Relaxed surfaces of RuNiTe2Sc2 (I-42d)

Miller indices refer to the conventional cell with roughly a = 6.2 Å, c = 12.3 Å. A slab's termination, or an adsorbate's site, needn't be the most stable one. Unless it was free, the lattice is the bulk crystal's, which may come from another functional.

A (110) slab (6 Ni, 6 Ru, 12 Sc and 12 Te atoms), relaxed in r2SCAN+rVV10:
36
Lattice="7.5415 0 0 -2.5016 7.1146 0 0 0 25.8588" pbc="T T F"
Te 2.533 6.328 7.276
Te -0.116 2.652 7.406
Sc 2.53 0.981 7.579
Sc 4.934 4.434 7.555
Ni 7.476 0.016 7.695
Ru 2.578 3.58 7.691
Sc 6.286 0.86 9.648
Sc 1.31 4.422 9.598
Te -1.235 6.177 9.615
Ru 3.74 0.017 9.691
Te 3.838 2.658 9.737
Ni 6.28 3.568 9.674
Sc 2.524 0.862 11.838
Te 0.049 2.68 11.794
Ni 2.546 3.534 11.844
Ru -2.486 7.096 11.845
Sc 5.065 4.44 11.853
Te 2.527 6.167 11.868
Sc 6.315 0.883 14.005
Te 3.778 2.609 13.991
Ru -1.235 3.539 14.014
Sc 1.273 4.419 14.021
Ni 1.295 7.092 14.015
Te -1.202 6.238 14.065
Te 2.588 6.216 16.122
Ni 7.531 0.011 16.185
Te 0.016 2.619 16.244
Ru 2.489 3.574 16.168
Sc 5.036 4.418 16.211
Sc 2.56 0.865 16.261
Ru 3.829 0.023 18.168
Ni 6.226 3.573 18.164
Sc 6.185 0.877 18.304
Sc 1.279 4.539 18.28
Te -1.367 6.21 18.453
Te 3.784 2.771 18.583

A (102) slab (10 Ni, 10 Ru, 20 Sc and 20 Te atoms), relaxed in r2SCAN+rVV10:
60
Lattice="6.1651 0 0 0 17.4218 0 0 0 23.6711" pbc="T T F"
Te 4.604 2.29 7.305
Te 4.702 6.554 7.358
Te 4.52 10.787 7.388
Te 4.443 15.232 7.356
Sc 1.462 10.941 7.55
Sc 1.5 2.12 7.568
Sc 1.567 6.547 7.553
Sc 1.451 15.244 7.552
Ru 0.026 0.007 7.7
Ni 6.127 4.398 7.687
Ni 6.138 8.704 7.683
Ru 0.039 13.008 7.677
Te 1.544 4.337 9.647
Sc 4.623 4.343 9.632
Ru 3.017 6.55 9.627
Sc 4.625 8.714 9.645
Te 1.565 8.762 9.634
Sc 4.713 13.06 9.591
Sc 4.705 17.415 9.594
Ru 3.068 2.181 9.686
Ni 3.061 10.893 9.664
Te 1.643 13.075 9.696
Ni 3.094 15.227 9.696
Te 1.62 17.369 9.721
Sc 1.569 2.17 11.836
Te 4.71 2.17 11.836
Ni 0.033 4.356 11.813
Sc 1.548 6.526 11.81
Ru 0.025 8.708 11.815
Sc 1.541 10.881 11.836
Te 4.587 10.881 11.836
Te 4.643 15.271 11.817
Te 4.643 6.491 11.854
Ru 0.025 13.054 11.856
Sc 1.548 15.235 11.861
Ni 0.033 17.405 11.858
Te 1.62 4.392 13.95
Te 1.544 0.003 14.024
Ru 3.068 2.159 13.985
Ni 3.094 6.534 13.975
Te 1.643 8.687 13.975
Ni 3.061 10.869 14.007
Te 1.565 13 14.037
Sc 4.625 13.048 14.026
Ru 3.017 15.211 14.044
Sc 4.623 17.418 14.039
Sc 4.705 4.347 14.077
Sc 4.713 8.701 14.08
Ru 0.026 4.332 15.971
Ru 0.039 8.753 15.994
Ni 6.138 13.057 15.988
Ni 6.127 17.363 15.984
Sc 1.5 2.219 16.103
Sc 1.451 6.517 16.119
Sc 1.462 10.82 16.122
Sc 1.567 15.214 16.118
Te 4.443 6.529 16.315
Te 4.52 10.974 16.283
Te 4.702 15.208 16.313
Te 4.604 2.049 16.367

A (103) slab (12 Ni, 12 Ru, 24 Sc and 24 Te atoms), relaxed in r2SCAN+rVV10:
72
Lattice="6.1651 0 0 0 22.2163 0 0 0 25.1465" pbc="T T F"
Te 4.393 9.782 7.415
Sc 1.346 9.824 7.669
Ru 3.073 1.048 8.04
Te 1.451 3.162 8.143
Ru 0.063 11.874 8.106
Te 4.635 14.221 8.185
Sc 4.48 2.91 8.383
Sc 1.552 14.032 8.411
Ni 3.013 5.128 8.909
Ni 0.016 16.202 8.96
Te 1.589 7.249 9.117
Sc 4.633 7.289 9.14
Te 4.748 18.369 9.06
Sc 1.631 18.333 9.222
Ni 3.047 9.381 9.669
Ni 0.035 20.385 9.765
Te 4.717 0.285 9.947
Sc 1.642 0.505 9.92
Sc 4.684 11.531 9.982
Te 1.603 11.497 10.135
Ru 6.136 2.549 10.455
Ru 3.08 13.647 10.495
Sc 1.508 4.655 10.836
Te 4.589 4.695 10.838
Te 1.562 15.78 10.898
Sc 4.65 15.786 10.86
Ru 6.095 6.847 11.25
Ru 3.055 17.931 11.286
Sc 1.512 8.936 11.744
Te 4.601 9.013 11.73
Sc 4.655 20.032 11.71
Te 1.605 20.133 11.695
Ni 3.126 22.189 12.121
Ni 0.009 11.082 12.181
Te 1.622 2.109 12.542
Sc 4.647 2.087 12.505
Te 4.704 13.232 12.604
Sc 1.564 13.255 12.641
Ni 3.092 4.26 12.965
Ni 0.043 15.369 13.026
Te 1.519 6.329 13.416
Sc 4.594 6.406 13.403
Sc 1.573 17.526 13.437
Te 4.688 17.425 13.452
Ru 3.013 8.495 13.896
Ru 6.138 19.627 13.86
Te 4.645 21.778 14.249
Te 1.507 10.646 14.309
Sc 4.591 10.687 14.31
Sc 1.567 21.772 14.287
Ru 6.162 1.695 14.651
Ru 3.054 12.793 14.691
Te 4.686 3.844 15.012
Sc 1.601 3.811 15.164
Sc 4.724 14.837 15.226
Te 1.634 15.057 15.199
Ni 3.117 17.173 15.381
Ni 6.129 5.961 15.478
Sc 4.713 19.225 15.925
Sc 1.55 8.053 16.007
Te 4.672 8.093 16.029
Te 1.665 19.189 16.086
Ni 6.096 10.214 16.238
Ni 3.099 21.356 16.186
Sc 4.635 1.31 16.736
Sc 1.398 12.432 16.763
Te 1.553 1.121 16.961
Ru 3.146 3.468 17.04
Te 4.534 12.18 17.003
Ru 6.156 14.294 17.106
Sc 4.428 5.518 17.477
Te 1.311 5.56 17.731

A (112) slab (6 Ni, 6 Ru, 12 Sc and 12 Te atoms), relaxed in r2SCAN+rVV10 with the first 12 atoms held:
36
Lattice="7.5415 0 0 0 8.7188 0 0 0 23.8213" pbc="T T F"
Te 0.013 4.329 11.007
Te 3.784 6.569 11.007
Te 7.52 0.03 11.056
Te 3.749 2.15 11.056
Ni 5.022 0 11.921
Ni 1.251 2.18 11.921
Ru 5.022 4.359 11.921
Ru 1.251 6.539 11.921
Sc 6.274 2.184 12.814
Sc 2.509 4.364 12.807
Sc 6.279 6.535 12.807
Sc 2.504 8.714 12.814
Te 6.31 2.243 7.57
Te 2.474 4.415 7.557
Te 6.245 6.483 7.557
Te 2.539 8.656 7.57
Ru 7.526 0.017 8.37
Ru 3.755 2.163 8.37
Ni 7.531 4.359 8.416
Ni 3.76 6.54 8.416
Sc 1.25 2.196 9.228
Sc 5.02 4.373 9.228
Sc 1.25 6.526 9.228
Sc 5.021 8.703 9.228
Te 1.28 2.223 14.589
Te 4.994 4.406 14.613
Te 1.224 6.492 14.613
Te 5.05 8.676 14.589
Ru 6.273 2.203 15.392
Ru 2.503 8.696 15.392
Ni 2.504 4.372 15.492
Ni 6.275 6.526 15.492
Sc 7.531 0 16.327
Sc 3.76 2.179 16.327
Sc 7.541 4.389 16.35
Sc 3.77 6.509 16.35

A (111) slab (10 Ni, 10 Ru, 20 Sc and 20 Te atoms), relaxed in r2SCAN+rVV10 with the first 20 atoms held:
60
Lattice="8.7188 0 0 -4.3594 13.057 0 0 0 25.2056" pbc="T T F"
Ru 2.18 2.173 11.074
Ni 6.539 2.173 11.074
Sc 0.004 3.621 11.592
Sc 4.355 3.624 11.584
Te 2.21 10.141 11.616
Te -2.21 10.161 11.559
Ru 0 11.602 12.101
Ni 4.359 11.602 12.101
Te 0.03 6.533 12.587
Te 4.329 6.513 12.643
Sc -2.175 13.053 12.611
Sc 2.175 13.05 12.619
Ru -2.18 7.973 13.129
Ni 2.18 7.973 13.129
Te 6.509 2.905 13.614
Sc -0.004 9.425 13.638
Sc 4.364 9.422 13.646
Te 2.21 2.885 13.671
Ru 0 4.345 14.156
Ni 4.359 4.345 14.156
Te -2.089 11.689 7.54
Te 2.071 11.721 7.475
Ni 0.017 13.012 8.229
Ru 4.324 13.016 8.161
Sc 6.595 1.431 8.574
Sc 2.121 1.473 8.589
Te -0.065 7.969 8.562
Te 4.424 8.045 8.602
Ru 2.187 9.42 9.022
Ni -2.18 9.432 9.075
Te 6.598 4.298 9.528
Te 2.121 4.376 9.468
Sc 0.001 10.845 9.527
Sc 4.368 10.9 9.509
Ni -0.006 5.791 10.098
Ru 4.352 5.81 10.05
Sc -2.154 7.229 10.531
Sc 2.154 7.227 10.506
Te -0.026 0.722 10.64
Te 4.386 0.768 10.569
Sc 2.171 5.819 14.723
Sc 6.558 5.795 14.674
Te -0.06 12.322 14.687
Te 4.407 12.399 14.66
Ru 6.495 0.687 15.092
Ni 2.198 0.735 15.19
Te 2.137 8.797 15.621
Sc -0.005 2.213 15.74
Sc 4.326 2.155 15.732
Te -2.15 8.734 15.712
Ru 4.369 10.172 16.109
Ni -0.016 10.19 16.191
Sc -2.155 11.646 16.706
Sc 2.171 11.634 16.686
Te 4.435 4.992 16.755
Te -0.093 5.025 16.904
Ni -2.173 6.579 17.013
Ru 2.148 6.666 17.048
Sc 0.044 7.998 17.596
Sc 4.285 7.968 17.564

A (100) slab (8 Ni, 8 Ru, 16 Sc and 16 Te atoms), relaxed in r2SCAN+rVV10:
48
Lattice="6.1651 0 0 0 12.3078 0 0 0 27.2303" pbc="T T F"
Ru 6.127 0.079 7.814
Ni 0.043 6.095 7.897
Te 1.583 7.743 8.819
Te 4.652 4.521 8.909
Te 4.432 10.714 8.922
Sc 4.744 1.462 9.033
Te 1.673 1.659 9.02
Sc 1.39 10.874 9.008
Sc 1.599 4.614 9.084
Sc 4.617 7.697 9.057
Ni 3.084 0.016 10.562
Ni 0.023 3.099 10.579
Ru 3.076 6.132 10.554
Ru 6.135 9.213 10.55
Sc 1.522 7.689 12.021
Sc 4.635 10.781 12.018
Sc 1.545 1.537 12.069
Te 4.63 1.544 12.05
Te 1.498 4.622 12.118
Sc 4.615 4.617 12.056
Te 4.611 7.691 12.139
Te 1.585 10.767 12.069
Ru 3.088 3.08 13.617
Ni 6.155 6.155 13.626
Ni 3.072 9.23 13.605
Ru 0.005 12.305 13.613
Te 1.528 7.693 15.091
Te 4.581 10.763 15.112
Te 1.547 1.533 15.18
Sc 4.628 1.54 15.162
Sc 1.553 4.604 15.213
Te 4.668 4.618 15.162
Sc 4.604 7.696 15.209
Sc 1.533 10.768 15.174
Ni 0.002 3.061 16.669
Ru 3.052 6.171 16.68
Ru 6.159 9.253 16.676
Ni 3.106 12.286 16.651
Sc 4.682 10.771 18.146
Te 4.756 1.418 18.211
Sc 1.661 1.615 18.197
Sc 4.472 4.51 18.223
Sc 1.535 7.688 18.174
Te 1.349 4.671 18.308
Te 1.569 10.863 18.321
Te 4.666 7.642 18.412
Ni 3.125 9.29 19.333
Ru 3.045 2.998 19.416

A (001) slab (4 Ni, 4 Ru, 8 Sc and 8 Te atoms), relaxed in r2SCAN+rVV10:
24
Lattice="6.1651 0 0 0 6.1651 0 0 0 27.2078" pbc="T T F"
Te 4.603 1.859 7.398
Sc 4.482 4.891 7.666
Ni 3.222 3.145 9.139
Ru 6.023 6.122 9.056
Sc 4.663 1.498 10.467
Te 1.65 1.572 10.473
Sc 1.509 4.647 10.491
Te 4.591 4.622 10.605
Ru 0.018 3.09 12.076
Ni 3.105 6.152 12.08
Sc 1.563 1.55 13.567
Te 4.641 1.498 13.606
Sc 4.645 4.615 13.641
Te 1.558 4.667 13.602
Ni 0.023 0.013 15.127
Ru 3.101 3.075 15.132
Te 1.509 1.543 16.603
Sc 4.592 1.518 16.717
Te 4.733 4.593 16.735
Sc 1.58 4.667 16.74
Ni 0.14 3.02 18.069
Ru 2.941 0.043 18.152
Sc 1.399 1.274 19.542
Te 1.521 4.306 19.81

A (110) slab (10 Ni, 10 Ru, 20 Sc and 20 Te atoms), relaxed in r2SCAN+rVV10 with the first 24 atoms held:
60
Lattice="7.5415 0 0 -2.5016 7.1146 0 0 0 34.5777" pbc="T T F"
Ni 3.771 0 14.019
Sc 6.289 0.893 14.015
Te 3.758 2.643 13.989
Ru -1.251 3.557 14.019
Sc 1.262 4.443 14.024
Te -1.229 6.25 14.049
Ni 0 0 16.199
Sc 2.518 0.893 16.203
Te -0.013 2.643 16.229
Ru 2.52 3.557 16.199
Sc 5.033 4.443 16.195
Te 2.542 6.25 16.169
Te -1.264 6.201 18.349
Ru 3.771 0 18.379
Sc 6.284 0.886 18.383
Te 3.793 2.693 18.409
Ni -1.251 3.557 18.379
Sc 1.267 4.45 18.374
Te 0.022 2.693 20.528
Ru 0 0 20.558
Sc 2.513 0.886 20.554
Ni 2.52 3.557 20.558
Sc 5.038 4.45 20.563
Te 2.507 6.201 20.589
Te 2.495 6.361 7.278
Te -0.153 2.687 7.403
Sc 2.491 1.015 7.58
Sc 4.897 4.471 7.555
Ni 7.44 0.051 7.694
Ru 2.541 3.614 7.691
Sc 6.253 0.892 9.648
Sc 1.277 4.452 9.598
Te -1.268 6.209 9.616
Ru 3.707 0.049 9.692
Te 3.803 2.69 9.735
Ni 6.246 3.598 9.673
Sc 2.496 0.892 11.841
Te 0.018 2.707 11.793
Sc 5.033 4.468 11.848
Ru 7.529 0.007 11.851
Ni 2.518 3.563 11.85
Te 2.497 6.197 11.864
Ni 3.769 0.006 22.727
Sc 6.283 0.91 22.73
Te 3.748 2.64 22.713
Ru 6.278 3.564 22.726
Sc 1.245 4.449 22.736
Te -1.232 6.264 22.785
Te 2.553 6.247 24.843
Ni 7.497 0.041 24.905
Ru 2.456 3.606 24.886
Sc 5.002 4.449 24.93
Sc 2.528 0.895 24.979
Te -0.017 2.652 24.962
Ru 3.791 0.057 26.886
Ni 6.189 3.609 26.883
Sc 6.148 0.913 27.023
Sc 1.24 4.573 26.998
Te -1.404 6.244 27.175
Te 3.746 2.804 27.299

A (102) slab (16 Ni, 16 Ru, 32 Sc and 32 Te atoms), relaxed in r2SCAN+rVV10 with the first 26 atoms held:
96
Lattice="6.1651 0 0 0 17.4218 0 0 0 30.2043" pbc="T T F"
Te 4.624 6.495 11.866
Ru 3.083 2.166 14.013
Sc 4.624 4.339 14.018
Te 1.541 4.374 13.983
Ni 3.083 6.521 14.013
Te 1.584 8.699 14.013
Sc 4.63 8.699 14.013
Ni 3.083 10.877 14.013
Te 1.541 13.024 14.043
Sc 4.624 13.059 14.009
Ru 3.083 15.232 14.013
Te 1.499 17.41 14.013
Sc 4.618 17.41 14.013
Te 4.624 2.132 16.221
Sc 1.541 2.166 16.187
Ru 0 4.34 16.191
Sc 1.535 6.517 16.191
Te 4.581 6.517 16.191
Ru 0 8.695 16.191
Sc 1.541 10.868 16.195
Te 4.624 10.903 16.161
Ni 0 13.05 16.191
Sc 1.547 15.228 16.191
Te 4.666 15.228 16.191
Ni 0 17.406 16.191
Te 1.541 0.01 18.339
Te 4.555 2.301 7.307
Te 4.402 15.234 7.335
Te 4.654 6.558 7.378
Te 4.479 10.781 7.39
Sc 1.417 10.937 7.548
Sc 1.408 15.244 7.535
Sc 1.446 2.131 7.568
Sc 1.519 6.553 7.573
Ru 6.148 0.015 7.686
Ni 6.081 4.406 7.701
Ni 6.094 8.703 7.699
Ru 6.162 13.007 7.663
Sc 4.578 4.346 9.647
Te 1.525 8.768 9.65
Sc 4.68 13.064 9.58
Sc 4.669 17.414 9.582
Ru 3.023 2.187 9.698
Te 1.501 4.341 9.661
Ru 2.978 6.554 9.659
Sc 4.585 8.717 9.661
Ni 3.025 10.893 9.667
Te 1.61 13.077 9.68
Ni 3.064 15.229 9.675
Te 1.582 17.369 9.704
Sc 1.538 2.166 11.833
Te 4.67 2.156 11.827
Ni 6.155 4.35 11.837
Sc 1.523 6.529 11.833
Ru 6.15 8.708 11.846
Sc 1.522 10.892 11.844
Te 4.567 10.898 11.825
Sc 1.539 15.234 11.842
Te 4.622 15.267 11.789
Ni 0.008 17.406 11.847
Ru 0.009 13.056 11.851
Ni 3.073 2.155 18.367
Te 1.588 4.349 18.377
Sc 4.621 4.34 18.372
Ni 3.091 6.521 18.358
Te 1.54 8.66 18.415
Sc 4.622 8.693 18.362
Ru 3.092 10.871 18.353
Te 1.484 13.029 18.38
Sc 4.604 13.035 18.36
Ru 3.067 15.219 18.358
Sc 4.606 17.398 18.372
Te 4.583 2.164 20.544
Ru 6.106 4.319 20.507
Te 4.664 6.558 20.5
Ni 6.147 8.698 20.529
Te 4.693 10.85 20.524
Ni 6.108 13.034 20.537
Sc 1.502 15.21 20.543
Ru 6.06 17.373 20.545
Sc 1.495 2.159 20.557
Sc 1.586 6.513 20.623
Sc 1.597 10.863 20.624
Te 4.607 15.159 20.555
Ni 2.999 2.099 22.504
Ru 3.065 6.49 22.518
Ru 3.079 10.92 22.541
Ni 3.011 15.224 22.505
Sc 4.528 4.375 22.637
Sc 4.601 17.374 22.632
Sc 4.49 8.683 22.67
Sc 4.5 12.99 22.656
Te 1.397 13.146 22.814
Te 1.571 17.369 22.826
Te 1.472 4.204 22.897
Te 1.32 8.693 22.869
